Relaxed surfaces of BaAg6Sn2 (P4/mmm)

Miller indices refer to the conventional cell with roughly a = 4.9 Å, c = 8.9 Å. A slab's termination, or an adsorbate's site, needn't be the most stable one. Unless it was free, the lattice is the bulk crystal's, which may come from another functional.

A (102) slab (36 Ag, 6 Ba and 12 Sn atoms), relaxed in r2SCAN+rVV10:
54
Lattice="9.5216 0 0 0 13.0234 0 0 0 25.5442" pbc="T T F"
Ag 2.38 1.143 8.262
Ag 7.141 11.775 8.561
Ag 2.38 11.506 8.737
Sn 7.141 9.022 8.754
Sn 2.38 8.826 9.037
Ag 4.768 2.29 9.407
Ag 9.514 2.29 9.407
Ba -0.001 6.226 9.443
Ba 4.761 6.226 9.443
Sn 7.141 3.577 9.686
Ag 0.03 12.609 9.682
Ag 4.731 12.609 9.682
Sn 2.38 3.556 9.83
Ag 4.775 9.839 10.048
Ag 9.508 9.839 10.048
Ag 7.141 0.86 10.531
Ag 2.38 0.676 10.908
Ag 7.141 10.958 11.163
Ag 7.141 8.131 11.403
Ag 2.38 10.696 11.416
Ag 2.38 7.907 11.683
Sn 7.141 5.353 12.02
Sn 2.38 5.177 12.245
Ag 0.007 11.901 12.426
Ag 4.754 11.901 12.426
Ba 0 2.581 12.772
Ba 4.761 2.581 12.772
Ag 0 9.093 12.772
Ag 4.761 9.093 12.772
Ag 4.768 6.284 13.118
Ag 9.514 6.284 13.118
Sn 7.141 13.009 13.299
Sn 2.38 12.833 13.524
Ag 7.141 10.279 13.861
Ag 7.141 7.49 14.129
Ag 2.38 10.055 14.141
Ag 2.38 7.227 14.381
Ag 7.141 4.487 14.636
Ag 2.38 4.302 15.013
Ag 0.014 8.347 15.496
Ag 4.747 8.347 15.496
Sn 7.141 1.607 15.714
Sn 2.38 1.586 15.858
Ag 4.79 5.576 15.862
Ag 9.492 5.576 15.862
Ag 0.007 2.872 16.137
Ag 4.754 2.872 16.137
Ba 0.001 11.96 16.101
Ba 4.76 11.96 16.101
Sn 7.141 9.36 16.507
Ag 7.141 6.68 16.807
Sn 2.38 9.163 16.79
Ag 2.38 6.411 16.983
Ag 7.141 4.02 17.282

A (102) slab with H added as an adsorbate (36 Ag, 6 Ba, 1 H and 12 Sn atoms), relaxed in r2SCAN+rVV10 with the first 35 atoms held:
55
Lattice="9.5216 0 0 0 13.0234 0 0 0 25.5442" pbc="T T F"
Ag 2.38 1.143 7.012
Ag 7.141 11.775 7.311
Sn 7.141 9.022 7.504
Ag 2.38 11.506 7.487
Sn 2.38 8.826 7.787
Ag 4.768 2.29 8.157
Ag 9.514 2.29 8.157
Ba -0.001 6.226 8.193
Ba 4.761 6.226 8.193
Sn 7.141 3.577 8.436
Ag 0.03 12.609 8.432
Ag 4.731 12.609 8.432
Sn 2.38 3.556 8.58
Ag 4.775 9.839 8.798
Ag 9.508 9.839 8.798
Ag 7.141 0.86 9.281
Ag 2.38 0.676 9.658
Ag 7.141 10.958 9.913
Ag 7.141 8.131 10.153
Ag 2.38 10.696 10.166
Ag 2.38 7.907 10.433
Sn 7.141 5.353 10.77
Sn 2.38 5.177 10.995
Ag 0.007 11.901 11.176
Ag 4.754 11.901 11.176
Ba 0 2.581 11.522
Ba 4.761 2.581 11.522
Ag 0 9.093 11.522
Ag 4.761 9.093 11.522
Ag 4.768 6.284 11.868
Ag 9.514 6.284 11.868
Sn 7.141 13.009 12.049
Sn 2.38 12.833 12.274
Ag 7.141 10.279 12.611
Ag 2.38 10.055 12.891
Ag 7.191 7.542 12.873
Ag 2.425 7.228 13.142
Ag 6.738 4.729 13.405
Ag 2.208 4.299 13.747
Ag 0.066 8.309 14.247
Ag 4.802 8.407 14.215
Sn 7.164 1.588 14.502
Ag 9.215 5.49 14.536
Sn 2.44 1.599 14.583
Ag 4.452 5.666 14.736
Ag 4.79 2.949 14.848
Ba 0.01 11.941 14.844
Ba 4.784 11.938 14.847
Ag 0.049 2.797 14.976
Sn 7.207 9.33 15.273
Sn 2.445 9.121 15.547
H 7.118 0.081 15.583
Ag 6.899 6.673 15.562
Ag 1.969 6.412 15.743
Ag 7.193 4.009 15.972

A (102) slab with H added as an adsorbate (36 Ag, 6 Ba, 1 H and 12 Sn atoms), relaxed in r2SCAN+rVV10 with the first 35 atoms held:
55
Lattice="9.5216 0 0 0 13.0234 0 0 0 25.5442" pbc="T T F"
Ag 2.38 1.143 7.012
Ag 7.141 11.775 7.311
Sn 7.141 9.022 7.504
Ag 2.38 11.506 7.487
Sn 2.38 8.826 7.787
Ag 4.768 2.29 8.157
Ag 9.514 2.29 8.157
Ba -0.001 6.226 8.193
Ba 4.761 6.226 8.193
Sn 7.141 3.577 8.436
Ag 0.03 12.609 8.432
Ag 4.731 12.609 8.432
Sn 2.38 3.556 8.58
Ag 4.775 9.839 8.798
Ag 9.508 9.839 8.798
Ag 7.141 0.86 9.281
Ag 2.38 0.676 9.658
Ag 7.141 10.958 9.913
Ag 7.141 8.131 10.153
Ag 2.38 10.696 10.166
Ag 2.38 7.907 10.433
Sn 7.141 5.353 10.77
Sn 2.38 5.177 10.995
Ag 0.007 11.901 11.176
Ag 4.754 11.901 11.176
Ba 0 2.581 11.522
Ba 4.761 2.581 11.522
Ag 0 9.093 11.522
Ag 4.761 9.093 11.522
Ag 4.768 6.284 11.868
Ag 9.514 6.284 11.868
Sn 7.141 13.009 12.049
Sn 2.38 12.833 12.274
Ag 7.141 10.279 12.611
Ag 2.38 10.055 12.891
Ag 7.16 7.414 12.976
Ag 2.416 7.225 13.123
Ag 6.94 4.412 13.342
Ag 2.274 4.27 13.741
Ag 0.061 8.286 14.249
Ag 4.774 8.354 14.239
Ag 9.288 5.512 14.538
Sn 7.121 1.538 14.587
Sn 2.385 1.555 14.612
Ag 4.629 5.604 14.605
Ag 4.736 2.879 14.82
Ba 0.009 11.907 14.827
Ba 4.759 11.907 14.837
Ag 0.002 2.808 14.883
Sn 7.187 9.301 15.232
Sn 2.416 9.117 15.537
Ag 2.143 6.359 15.701
Ag 6.988 6.68 15.785
Ag 7.141 3.966 16.003
H 7.001 5.377 17.07

A (102) slab with H added as an adsorbate (36 Ag, 6 Ba, 1 H and 12 Sn atoms), relaxed in r2SCAN+rVV10 with the first 35 atoms held:
55
Lattice="9.5216 0 0 0 13.0234 0 0 0 25.5442" pbc="T T F"
Ag 2.38 1.143 7.012
Ag 7.141 11.775 7.311
Sn 7.141 9.022 7.504
Ag 2.38 11.506 7.487
Sn 2.38 8.826 7.787
Ag 4.768 2.29 8.157
Ag 9.514 2.29 8.157
Ba -0.001 6.226 8.193
Ba 4.761 6.226 8.193
Sn 7.141 3.577 8.436
Ag 0.03 12.609 8.432
Ag 4.731 12.609 8.432
Sn 2.38 3.556 8.58
Ag 4.775 9.839 8.798
Ag 9.508 9.839 8.798
Ag 7.141 0.86 9.281
Ag 2.38 0.676 9.658
Ag 7.141 10.958 9.913
Ag 7.141 8.131 10.153
Ag 2.38 10.696 10.166
Ag 2.38 7.907 10.433
Sn 7.141 5.353 10.77
Sn 2.38 5.177 10.995
Ag 0.007 11.901 11.176
Ag 4.754 11.901 11.176
Ba 0 2.581 11.522
Ba 4.761 2.581 11.522
Ag 0 9.093 11.522
Ag 4.761 9.093 11.522
Ag 4.768 6.284 11.868
Ag 9.514 6.284 11.868
Sn 7.141 13.009 12.049
Sn 2.38 12.833 12.274
Ag 7.141 10.279 12.611
Ag 2.38 10.055 12.891
Ag 7.175 7.51 12.904
Ag 2.417 7.221 13.125
Ag 6.911 4.522 13.387
Ag 2.235 4.376 13.767
Ag 4.786 8.463 14.24
Ag 0.08 8.388 14.257
Sn 7.13 1.684 14.401
Sn 2.388 1.669 14.541
Ag 9.263 5.594 14.59
Ag 4.577 5.666 14.64
Ag 4.746 2.952 14.893
Ba 0.047 11.993 14.874
Ba 4.727 11.991 14.887
Ag 0.003 2.887 14.953
Sn 7.21 9.403 15.287
Ag 6.932 6.731 15.575
Sn 2.439 9.16 15.573
Ag 2.106 6.393 15.752
Ag 7.148 4.069 16.036
H 2.342 10.949 16.116

A (102) slab (36 Ag, 6 Ba and 12 Sn atoms), relaxed in r2SCAN+rVV10 with the first 35 atoms held:
54
Lattice="9.5216 0 0 0 13.0234 0 0 0 25.5442" pbc="T T F"
Ag 2.38 1.143 7.012
Ag 7.141 11.775 7.311
Sn 7.141 9.022 7.504
Ag 2.38 11.506 7.487
Sn 2.38 8.826 7.787
Ag 4.768 2.29 8.157
Ag 9.514 2.29 8.157
Ba -0.001 6.226 8.193
Ba 4.761 6.226 8.193
Sn 7.141 3.577 8.436
Ag 0.03 12.609 8.432
Ag 4.731 12.609 8.432
Sn 2.38 3.556 8.58
Ag 4.775 9.839 8.798
Ag 9.508 9.839 8.798
Ag 7.141 0.86 9.281
Ag 2.38 0.676 9.658
Ag 7.141 10.958 9.913
Ag 7.141 8.131 10.153
Ag 2.38 10.696 10.166
Ag 2.38 7.907 10.433
Sn 7.141 5.353 10.77
Sn 2.38 5.177 10.995
Ag 0.007 11.901 11.176
Ag 4.754 11.901 11.176
Ba 0 2.581 11.522
Ba 4.761 2.581 11.522
Ag 0 9.093 11.522
Ag 4.761 9.093 11.522
Ag 4.768 6.284 11.868
Ag 9.514 6.284 11.868
Sn 7.141 13.009 12.049
Sn 2.38 12.833 12.274
Ag 7.141 10.279 12.611
Ag 2.38 10.055 12.891
Ag 7.17 7.49 12.88
Ag 2.423 7.228 13.134
Ag 6.864 4.517 13.39
Ag 2.245 4.294 13.748
Ag 4.797 8.392 14.227
Ag 0.051 8.285 14.252
Sn 7.136 1.637 14.428
Sn 2.42 1.586 14.597
Ag 9.259 5.493 14.562
Ag 4.552 5.641 14.667
Ba 0.013 11.946 14.829
Ba 4.776 11.939 14.841
Ag 4.755 2.933 14.881
Ag 0.031 2.805 14.963
Sn 7.204 9.346 15.266
Ag 6.948 6.672 15.546
Sn 2.425 9.125 15.536
Ag 2.067 6.389 15.722
Ag 7.172 4.017 16.025
